Relaxed surfaces of Ga4Sc2O9 (C2/m)

Miller indices refer to the conventional cell with roughly a = 37.8 Å, b = 3.1 Å, c = 5.9 Å, beta = 102.7°. A slab's termination, or an adsorbate's site, needn't be the most stable one. Unless it was free, the lattice is the bulk crystal's, which may come from another functional.

A (100) slab with H added as an adsorbate (Ga16HO36Sc8, net moment 0.3 μB), relaxed in r2SCAN with the first 46 atoms held:
61
Lattice="-6.256 0 0 -3.128 -5.9056 0 0 0 31.5352" pbc="T T F"
O -6.256 -0.367 6.235
O -3.128 -0.367 6.235
O -6.256 -2.865 6.264
O -3.128 -2.865 6.264
Ga -4.692 -1.611 6.507
Ga -1.564 -1.611 6.507
Ga -6.256 -4.575 7.032
Ga -3.128 -4.575 7.032
O -7.82 -4.589 8.053
O -4.692 -4.589 8.053
O -4.692 -1.578 8.401
O -1.564 -1.578 8.401
Ga -6.256 -1.63 9.38
Ga -3.128 -1.63 9.38
Sc -7.82 -4.526 10.152
Sc -4.692 -4.526 10.152
O -6.256 -3.234 10.234
O -3.128 -3.234 10.234
O -6.256 -0.091 10.393
O -3.128 -0.091 10.393
O -7.82 -4.763 12.335
O -4.692 -4.763 12.335
O -4.692 -1.627 12.522
O -1.564 -1.627 12.522
Sc -6.256 -0.328 12.561
Sc -3.128 -0.328 12.561
Ga -7.82 -3.237 13.384
Ga -4.692 -3.237 13.384
O -6.256 -3.29 14.383
O -3.128 -3.29 14.383
O -6.256 -0.222 14.652
O -3.128 -0.222 14.652
Ga -4.692 -0.275 15.652
Ga -1.564 -0.275 15.652
Sc -6.256 -3.184 16.474
Sc -3.128 -3.184 16.474
O -4.692 -1.885 16.513
O -1.564 -1.885 16.513
O -7.82 -4.654 16.701
O -4.692 -4.654 16.701
O -6.256 -3.421 18.642
O -3.128 -3.421 18.642
O -6.256 -0.278 18.801
O -3.128 -0.278 18.801
Sc -7.82 -4.892 18.883
Sc -4.692 -4.892 18.883
Ga -6.256 -1.891 19.664
Ga -3.128 -1.877 19.669
O -4.69 -1.93 20.679
O -1.565 -1.929 20.68
O -7.806 -4.798 20.975
O -4.706 -4.798 20.976
Ga -3.128 -4.896 21.914
Ga -6.256 -4.814 22.053
Ga -4.764 -1.791 22.589
Ga -1.491 -1.791 22.59
O -3.128 -0.673 22.794
O -6.255 -3.106 22.857
O -6.256 -0.565 22.859
O -3.129 -3.287 22.99
H -3.128 -3.497 23.939
